Relaxed surfaces of Ag2TlIO6 (R-3)

Miller indices refer to the conventional cell with roughly a = 5.7 Å, c = 13.8 Å. A slab's termination, or an adsorbate's site, needn't be the most stable one. Unless it was free, the lattice is the bulk crystal's, which may come from another functional.

A (0001) slab (12 Ag, 6 I, 36 O and 6 Tl atoms), relaxed in r2SCAN+rVV10 with the first 22 atoms held:
60
Lattice="5.6965 0 0 0 9.8666 0 0 0 28.0963" pbc="T T F"
Tl 0 3.289 11.765
Tl 2.848 8.222 11.765
Ag 2.848 1.644 12.924
Ag 0 6.578 12.924
O 0.578 1.452 12.962
O 3.817 3.707 12.962
O 1.302 4.708 12.962
O 3.426 6.385 12.962
O 0.968 8.64 12.962
O 4.15 9.641 12.962
I 0 0 14.048
I 2.848 4.933 14.048
O 1.546 0.225 15.135
O 4.728 1.227 15.135
O 2.27 3.481 15.135
O 4.395 5.159 15.135
O 1.88 6.16 15.135
O 5.118 8.415 15.135
Ag 0 3.289 15.173
Ag 2.848 8.222 15.173
Tl 2.848 1.644 16.331
Tl 0 6.578 16.331
Tl 5.606 9.862 6.951
O 3.469 2.873 8.243
Ag 5.675 3.204 8.416
O 0.482 7.858 8.365
O 4.043 6.246 8.524
O 3.767 0.212 8.584
O 1.271 1.322 8.557
O 0.94 5.203 8.6
Ag 2.701 8.139 8.571
I 2.884 1.613 9.465
I 5.648 6.516 9.537
Ag 2.912 4.848 9.632
Ag 0.056 9.83 10.419
O 4.461 1.862 10.545
O 2.013 3.078 10.476
O 4.725 7.827 10.598
O 4.884 5.13 10.666
O 1.457 6.734 10.656
O 2.258 0.383 10.811
O 3.439 9.484 17.285
O 4.239 3.133 17.441
O 0.813 4.737 17.43
O 0.972 2.039 17.498
O 3.684 6.788 17.621
O 1.235 8.005 17.551
Ag 5.64 0.036 17.677
Ag 2.784 5.019 18.464
I 0.049 3.351 18.56
I 2.812 8.254 18.632
Ag 2.996 1.728 19.526
O 4.756 4.664 19.496
O 4.425 8.545 19.54
O 1.93 9.655 19.512
O 1.654 3.62 19.572
O 5.215 2.009 19.731
Ag 0.021 6.663 19.681
O 2.228 6.993 19.853
Tl 0.091 0.004 21.145

A (0001) slab (6 Ag, 3 I, 18 O and 3 Tl atoms), relaxed in r2SCAN+rVV10 with the first 10 atoms held:
30
Lattice="5.6965 0 0 -2.8483 4.9333 0 0 0 26.9381" pbc="T T F"
O 3.817 0.418 11.803
O 1.302 1.419 11.803
O 3.426 3.096 11.803
Ag 0 3.289 11.765
I 2.848 1.644 12.89
Ag 0 0 14.014
O 2.27 0.192 13.977
O 4.395 1.87 13.977
O 1.88 2.871 13.977
Tl 0 3.289 15.173
Ag 0 0 7.225
O 0.929 2.024 7.359
O -1.56 3.117 7.359
O 0.631 4.726 7.359
I 0 3.289 8.389
Ag 2.848 1.644 8.542
O -0.731 1.895 9.508
O 1.573 3.353 9.508
O -0.842 4.619 9.508
Tl 0 0 10.597
O 0.613 1.426 16.324
O -1.92 3.689 16.324
O 1.307 4.752 16.324
Ag 2.848 1.644 16.496
I 0 0 17.471
Ag 0 3.289 18.385
O 1.555 0.192 18.497
O 4.753 1.25 18.497
O 2.237 3.491 18.497
Tl 2.848 1.644 20.007

A (10-11) slab (12 Ag, 6 I, 36 O and 6 Tl atoms), relaxed in r2SCAN+rVV10 with the first 22 atoms held:
60
Lattice="5.6267 0 0 -0.1404 9.8255 0 0 0 28.3242" pbc="T T F"
I 2.673 4.872 11.841
I 5.416 9.784 11.841
O 5.589 1.771 12.422
O 2.706 6.684 12.422
O 1.074 4.604 12.839
O 3.817 9.516 12.839
Ag 2.722 1.598 13.007
Ag 5.465 6.51 13.007
O 3.686 4.343 13.364
O 0.803 9.256 13.364
Tl 5.486 3.22 14.162
Tl 2.603 8.133 14.162
O 1.66 2.097 14.961
O 4.403 7.01 14.961
Ag 2.624 4.843 15.317
Ag 5.367 9.756 15.317
O 4.272 1.837 15.485
O 1.388 6.75 15.485
O 5.383 4.669 15.903
O 2.5 9.582 15.903
I 2.673 1.569 16.483
I 5.416 6.482 16.483
O 1.595 4.578 6.853
I 0.346 3.273 7.233
O 4.53 1.749 7.709
Ag 2.584 6.076 7.926
O 4.86 4.352 8.234
Ag 5.426 9.654 8.263
O 1.293 2.471 8.612
O 3.774 7.633 8.723
O 1.159 7.99 8.663
Tl 3.455 2.443 9.371
Tl 5.444 6.544 9.657
Ag 2.592 8.867 9.83
O 1.67 5.287 10.276
O 4.355 0.388 10.357
Ag 0.19 3.196 10.649
O 1.435 0.379 10.763
O 4.291 5.009 10.853
O 2.612 3.005 11.251
O 5.412 8.004 11.331
O 5.42 8.262 16.993
O 2.733 3.435 17.074
O 1.054 1.432 17.472
O 3.911 6.061 17.561
Ag 5.156 3.244 17.675
O 3.676 1.153 18.048
O 0.991 6.053 17.968
Ag 2.614 7.399 18.494
Tl 5.388 9.722 18.667
Tl 1.891 3.997 18.953
O 1.431 8.633 19.601
O 4.053 3.969 19.712
O 4.047 8.276 19.661
O 0.486 2.088 20.09
Ag 5.406 6.612 20.061
Ag 2.762 0.364 20.398
O 0.816 4.691 20.615
I 5 3.168 21.091
O 3.751 1.863 21.471

A (10-14) slab (8 Ag, 4 I, 24 O and 4 Tl atoms), relaxed in r2SCAN+rVV10 with the first 16 atoms held:
40
Lattice="5.6965 0 0 0 8.0069 0 0 0 26.0229" pbc="T T F"
O 5.118 1.994 11.54
Ag 2.848 1.814 11.619
I 0 3.806 11.605
Ag 2.848 5.798 11.591
Tl 0 7.81 11.605
O 0.578 5.618 11.67
O 4.15 4.241 12.626
O 1.88 0.141 12.826
O 0.968 3.418 13.197
O 4.395 7.326 13.397
Ag 0 1.745 14.404
Tl 2.848 3.757 14.418
Ag 0 5.768 14.432
O 2.27 5.948 14.353
I 2.848 7.76 14.418
O 3.426 1.566 14.483
O 1.911 0.449 7.374
O 4.35 7.231 7.654
Ag 0.101 0.91 8.213
Tl 2.691 3.651 8.535
O 2.15 6.15 8.812
I 2.962 7.81 8.78
O 3.928 1.454 8.895
Ag 5.654 5.774 8.864
O 1.598 0.585 9.941
O 4.73 4.148 10.038
O 3.962 7.257 10.336
O 1.581 3.439 10.671
O 1.267 0.12 15.352
O 4.583 4.309 15.687
O 3.815 7.419 15.985
O 1.25 2.974 16.082
O 4.617 2.105 17.128
I 5.583 3.756 17.243
O 0.699 5.416 17.211
Ag 2.891 5.792 17.159
Tl 0.157 7.915 17.488
Ag 2.747 2.649 17.81
O 4.195 4.335 18.369
O 0.937 3.11 18.649

A (01-15) slab (10 Ag, 5 I, 30 O and 5 Tl atoms), relaxed in r2SCAN+rVV10 with the first 20 atoms held:
50
Lattice="5.6965 0 0 2.8483 9.4047 0 0 0 26.6014" pbc="T T F"
O 3.817 7.595 11.022
I 2.848 9.195 11.376
O 4.728 1.39 11.731
Ag 2.848 5.773 11.99
O 6.275 5.623 12.116
O 1.546 0.514 12.217
Tl 2.848 2.336 12.574
O 4.15 4.157 12.93
O 7.967 8.453 13.031
Ag 5.697 8.303 13.158
O 6.665 3.282 13.417
I 5.697 4.882 13.771
O 4.728 6.481 14.126
Ag 5.697 1.46 14.385
O 3.426 1.31 14.511
O 7.243 5.606 14.612
Tl 2.848 7.427 14.968
O 4.15 9.249 15.325
O 5.118 4.14 15.426
Ag 2.848 3.99 15.552
O 4.103 4.561 7.323
Tl 5.819 1.383 7.421
O 1.606 3.422 7.76
Ag 6.045 5.123 7.891
O 5.362 7 8.285
Ag 3.207 7.664 8.488
O 3.974 2.329 8.701
I 3.117 3.977 8.835
O 2.083 5.666 8.849
Ag 2.778 0.694 9.623
O 0.562 0.44 9.684
O 4.36 4.772 9.986
O 2.246 3.353 10.428
Tl 5.737 6.698 10.355
O 7.037 8.488 10.466
Ag 5.761 3.122 10.683
O 6.678 8.363 15.827
I 2.849 0.557 16.201
O 1.842 2.157 16.523
O 3.692 6.405 16.896
O 4.446 1.284 17.023
Tl 5.655 3.173 17.351
Ag 5.794 7.003 17.803
O 5.152 9.185 17.821
Ag 2.917 9.101 17.917
O 6.886 5.009 17.971
O 3.604 3.947 18.06
I 2.961 5.669 18.436
O 7.721 7.264 18.826
O 4.217 6.025 19.651
